Relaxed structures: Fm-3m TiN(100) on Cmc21 WP2(111)

12 cells of TiN(100) on 3 of WP2(111), with [01-1] along [1-10]; the film is strained by −2.0% and −3.8% in the plane and +1.2% along its normal. The learned potential PET-MAD placed the film on the substrate, for up to three pairs of terminations. DFT then relaxed up to 6 Å on each side of the interface, with the rest of the substrate held and the rest of the film rigid, and the same atoms of each slab alone.

The interface (72 N, 60 P, 72 Ti and 30 W atoms), relaxed in r2SCAN+rVV10:
234
Lattice="5.7933 0 0 2.6044 17.5001 0 0 0 38.4" pbc="T T F"
P 1.507 3.591 7.048
P 2.375 9.424 7.048
P 3.243 15.258 7.048
P 0.135 0.862 7.241
P 1.003 6.695 7.241
P 1.871 12.528 7.241
P 2.982 1.994 7.337
P 3.85 7.828 7.337
P 4.718 13.661 7.337
W 3.012 5.477 7.418
W 3.88 11.31 7.418
W 4.748 17.144 7.418
W 5.137 3.038 8.068
W 6.005 8.871 8.068
W 6.873 14.704 8.068
P 5.291 5.47 8.229
P 6.159 11.303 8.229
P 7.027 17.137 8.229
P 2.335 5.185 9.6
P 3.203 11.018 9.6
P 4.071 16.852 9.6
W 3.096 1.232 9.779
P 0.88 2.396 9.806
W 3.964 7.066 9.779
P 1.748 8.229 9.806
W 4.832 12.899 9.779
P 2.616 14.063 9.806
P 3.748 3.609 10.038
P 4.617 9.443 10.038
P 5.485 15.276 10.038
W 5.935 4.634 10.604
W 6.803 10.467 10.604
W 7.671 16.301 10.604
P 5.256 1.25 10.965
P 6.124 7.083 10.965
P 6.992 12.917 10.965
P 2.339 0.892 12.14
P 3.207 6.725 12.14
P 4.075 12.558 12.14
W 3.925 2.795 12.377
P 1.718 3.965 12.396
W 4.793 8.629 12.377
P 2.587 9.799 12.396
W 5.661 14.462 12.377
P 3.455 15.632 12.396
P 4.614 5.174 12.622
P 5.482 11.008 12.622
P 6.35 16.841 12.622
W 0.132 0.378 13.192
W 1 6.212 13.192
W 1.868 12.045 13.192
P 6.1 2.829 13.575
P 6.977 8.657 13.557
P 7.852 14.495 13.583
P 4.067 8.332 14.73
P 3.194 2.48 14.761
P 4.942 14.155 14.755
W 4.756 4.377 14.983
P 2.582 5.568 14.988
W 5.677 10.204 14.972
P 3.494 11.415 14.99
W 6.523 16.041 14.99
P 4.337 17.241 15.004
P 4.607 0.923 15.244
P 5.466 6.771 15.208
P 6.362 12.603 15.222
W 0.992 1.96 15.824
W 1.867 7.807 15.779
W 2.76 13.653 15.816
P 1.139 4.409 16.09
P 2.071 10.236 16.079
P 2.908 16.101 16.135
W 6.556 11.837 17.448
W 4.781 0.136 17.541
P 3.993 4.085 17.454
W 5.655 5.978 17.482
P 5.08 9.883 17.47
P 5.804 15.754 17.468
P 3.544 7.17 17.587
P 2.545 1.363 17.797
P 5.366 2.454 17.824
P 4.432 13.056 17.761
P 7.211 14.164 17.864
P 6.463 8.262 17.961
W 2.845 9.427 18.249
W 1.654 3.627 18.335
W 3.551 15.277 18.382
P 2.019 5.951 18.493
P 2.848 11.779 18.457
P 1.034 0.099 18.759
Ti 5.298 4.911 20.156
Ti 2.152 13.511 20.249
Ti 2.211 7.743 20.318
N 0.994 0.496 20.5
N 0.977 3.454 20.492
N 3.662 9.21 20.497
N 3.871 0.492 20.631
Ti 2.481 1.996 20.636
Ti 5.286 2.004 20.59
Ti 2.19 10.678 20.639
N 3.59 15.014 20.558
Ti 7.873 16.468 20.637
N 3.912 3.45 20.68
Ti 2.408 4.905 20.747
N 3.791 6.317 20.718
Ti 5.147 7.735 20.685
Ti 5.118 10.665 20.732
N 6.522 12.114 20.723
Ti 5.089 13.572 20.667
N 6.517 15.017 20.657
Ti 5.115 16.465 20.665
N 6.597 6.301 20.818
N 6.558 9.219 20.76
N 3.683 12.137 20.789
N 2.4 1.946 22.705
N 5.309 1.937 22.707
N 5.116 10.667 22.747
N 5.08 13.594 22.746
Ti 3.588 15.029 22.725
N 5.038 16.504 22.711
N 7.946 16.513 22.728
Ti 0.979 0.475 22.782
Ti 3.875 0.48 22.766
Ti 0.916 3.418 22.753
Ti 3.858 3.397 22.79
N 2.344 4.849 22.808
N 5.246 4.852 22.81
Ti 3.768 6.297 22.821
Ti 6.639 6.312 22.812
N 2.281 7.756 22.755
N 5.163 7.768 22.762
Ti 3.669 9.2 22.809
Ti 6.603 9.206 22.81
N 2.226 10.668 22.783
Ti 3.639 12.142 22.815
Ti 6.554 12.14 22.828
N 2.184 13.593 22.761
Ti 6.526 15.042 22.8
N 0.964 0.469 24.906
N 3.86 0.47 24.924
Ti 2.392 1.931 24.865
Ti 5.287 1.925 24.863
N 0.915 3.383 24.91
N 3.814 3.388 24.94
Ti 2.34 4.844 24.9
Ti 5.235 4.842 24.939
Ti 2.284 7.758 24.929
Ti 5.182 7.757 24.898
N 3.705 9.217 24.933
Ti 2.231 10.675 24.918
Ti 5.127 10.678 24.879
Ti 2.186 13.588 24.922
Ti 5.085 13.596 24.889
N 6.512 15.05 24.938
N 3.613 15.054 24.901
Ti 5.04 16.51 24.858
Ti 7.934 16.513 24.868
N 3.76 6.302 24.954
N 6.658 6.298 24.959
N 6.605 9.215 24.951
N 3.657 12.138 24.951
N 6.559 12.137 24.956
N 2.385 1.926 27.045
N 5.282 1.926 27.045
N 2.336 4.843 27.045
N 5.233 4.843 27.045
N 2.288 7.759 27.045
N 5.184 7.759 27.045
N 2.239 10.676 27.045
N 5.136 10.676 27.045
N 2.19 13.593 27.045
N 5.087 13.593 27.045
N 5.038 16.509 27.045
N 7.935 16.509 27.045
Ti 0.961 0.469 27.077
Ti 3.857 0.469 27.077
Ti 0.912 3.386 27.077
Ti 3.808 3.386 27.077
Ti 3.76 6.302 27.077
Ti 6.656 6.302 27.077
Ti 3.711 9.219 27.077
Ti 6.608 9.219 27.077
Ti 3.662 12.136 27.077
Ti 6.559 12.136 27.077
Ti 3.614 15.052 27.077
Ti 6.51 15.052 27.077
N 0.959 0.467 29.195
N 3.856 0.467 29.195
Ti 2.382 1.925 29.172
Ti 5.278 1.925 29.172
N 0.911 3.384 29.195
N 3.807 3.384 29.195
Ti 2.333 4.842 29.172
Ti 5.23 4.842 29.172
N 3.759 6.3 29.195
N 6.655 6.3 29.195
Ti 2.284 7.759 29.172
Ti 5.181 7.759 29.172
N 3.71 9.217 29.195
N 6.606 9.217 29.195
Ti 2.236 10.675 29.172
Ti 5.132 10.675 29.172
N 3.661 12.134 29.195
N 6.558 12.134 29.195
Ti 2.187 13.592 29.172
Ti 5.083 13.592 29.172
N 3.612 15.05 29.195
N 6.509 15.05 29.195
Ti 5.035 16.509 29.172
Ti 7.931 16.509 29.172
Ti 0.96 0.467 31.204
Ti 3.857 0.467 31.204
Ti 0.911 3.383 31.204
Ti 3.808 3.383 31.204
Ti 3.759 6.3 31.204
Ti 6.656 6.3 31.204
Ti 3.71 9.217 31.204
Ti 6.607 9.217 31.204
Ti 3.662 12.133 31.204
Ti 6.558 12.133 31.204
Ti 3.613 15.05 31.204
Ti 6.51 15.05 31.204
N 2.384 1.927 31.42
N 5.28 1.927 31.42
N 2.335 4.843 31.42
N 5.232 4.843 31.42
N 2.286 7.76 31.42
N 5.183 7.76 31.42
N 2.238 10.677 31.42
N 5.134 10.677 31.42
N 2.189 13.593 31.42
N 5.086 13.593 31.42
N 5.037 16.51 31.42
N 7.934 16.51 31.42

The strained slab of Fm-3m TiN(100) alone (72 N and 72 Ti atoms), relaxed in r2SCAN+rVV10:
144
Lattice="5.7933 0 0 2.6044 17.5001 0 0 0 24" pbc="T T F"
N 0.96 0.441 6.596
N 3.857 0.441 6.596
N 0.911 3.358 6.596
N 3.808 3.357 6.596
N 3.759 6.274 6.596
N 6.656 6.274 6.596
N 3.711 9.191 6.596
N 6.607 9.191 6.596
N 3.662 12.108 6.596
N 6.559 12.108 6.596
N 3.613 15.024 6.596
N 6.51 15.024 6.596
Ti 2.384 1.899 6.796
Ti 5.281 1.899 6.796
Ti 2.335 4.816 6.796
Ti 5.232 4.816 6.796
Ti 2.287 7.733 6.796
Ti 5.183 7.733 6.795
Ti 2.238 10.649 6.796
Ti 5.135 10.649 6.796
Ti 2.189 13.566 6.796
Ti 5.086 13.566 6.796
Ti 5.037 16.483 6.796
Ti 7.934 16.483 6.796
Ti 0.96 0.441 8.838
Ti 3.857 0.441 8.838
N 2.384 1.899 8.782
N 5.281 1.899 8.782
Ti 0.911 3.357 8.838
Ti 3.808 3.358 8.838
N 2.335 4.816 8.782
N 5.232 4.816 8.782
Ti 3.759 6.274 8.838
Ti 6.656 6.274 8.838
N 2.287 7.733 8.782
N 5.183 7.732 8.782
Ti 3.711 9.191 8.838
Ti 6.607 9.191 8.838
N 2.238 10.649 8.782
N 5.135 10.649 8.782
Ti 3.662 12.108 8.838
Ti 6.559 12.108 8.838
N 2.189 13.566 8.782
N 5.086 13.566 8.782
Ti 3.613 15.024 8.838
Ti 6.51 15.024 8.838
N 5.037 16.483 8.782
N 7.934 16.483 8.782
Ti 2.384 1.899 10.889
Ti 5.281 1.899 10.889
Ti 2.335 4.816 10.889
Ti 5.232 4.816 10.889
Ti 2.287 7.732 10.889
Ti 5.183 7.732 10.889
Ti 2.238 10.649 10.889
Ti 5.135 10.649 10.889
Ti 2.189 13.566 10.889
Ti 5.086 13.566 10.889
Ti 5.037 16.482 10.889
Ti 7.934 16.482 10.889
N 0.96 0.441 10.964
N 3.857 0.441 10.964
N 0.911 3.357 10.964
N 3.808 3.357 10.964
N 3.759 6.274 10.964
N 6.656 6.274 10.964
N 3.711 9.191 10.964
N 6.607 9.191 10.964
N 3.662 12.107 10.964
N 6.559 12.107 10.964
N 3.613 15.024 10.964
N 6.51 15.024 10.964
Ti 0.96 0.441 13.087
Ti 3.857 0.441 13.087
N 2.385 1.898 13.055
N 5.281 1.898 13.055
Ti 0.911 3.358 13.087
Ti 3.808 3.358 13.087
N 2.336 4.815 13.055
N 5.233 4.815 13.055
Ti 3.759 6.275 13.087
Ti 6.656 6.275 13.087
N 2.287 7.732 13.055
N 5.184 7.732 13.055
Ti 3.711 9.191 13.087
Ti 6.607 9.191 13.087
N 2.239 10.648 13.055
N 5.135 10.648 13.055
Ti 3.662 12.108 13.087
Ti 6.559 12.108 13.087
N 2.19 13.565 13.055
N 5.087 13.565 13.055
Ti 3.613 15.025 13.087
Ti 6.51 15.025 13.087
N 5.038 16.482 13.055
N 7.935 16.482 13.055
N 0.959 0.439 15.205
N 3.856 0.439 15.205
Ti 2.381 1.898 15.182
Ti 5.278 1.898 15.182
N 0.91 3.356 15.205
N 3.807 3.356 15.205
Ti 2.333 4.814 15.182
Ti 5.229 4.814 15.182
N 3.758 6.273 15.205
N 6.655 6.273 15.205
Ti 2.284 7.731 15.182
Ti 5.181 7.731 15.182
N 3.709 9.189 15.205
N 6.606 9.189 15.205
Ti 2.235 10.648 15.182
Ti 5.132 10.648 15.182
N 3.661 12.106 15.205
N 6.557 12.106 15.205
Ti 2.186 13.565 15.182
Ti 5.083 13.565 15.182
N 3.612 15.023 15.205
N 6.509 15.023 15.205
Ti 5.034 16.481 15.182
Ti 7.931 16.481 15.182
Ti 0.959 0.439 17.214
Ti 3.856 0.439 17.214
Ti 0.911 3.356 17.214
Ti 3.807 3.356 17.214
Ti 3.759 6.272 17.214
Ti 6.655 6.272 17.214
Ti 3.71 9.189 17.214
Ti 6.607 9.189 17.214
Ti 3.661 12.106 17.214
Ti 6.558 12.106 17.214
Ti 3.613 15.022 17.214
Ti 6.509 15.022 17.214
N 2.383 1.899 17.43
N 5.28 1.899 17.43
N 2.335 4.816 17.43
N 5.231 4.816 17.43
N 2.286 7.732 17.43
N 5.183 7.732 17.43
N 2.237 10.649 17.43
N 5.134 10.649 17.43
N 2.189 13.566 17.43
N 5.085 13.566 17.43
N 5.037 16.483 17.43
N 7.933 16.483 17.43
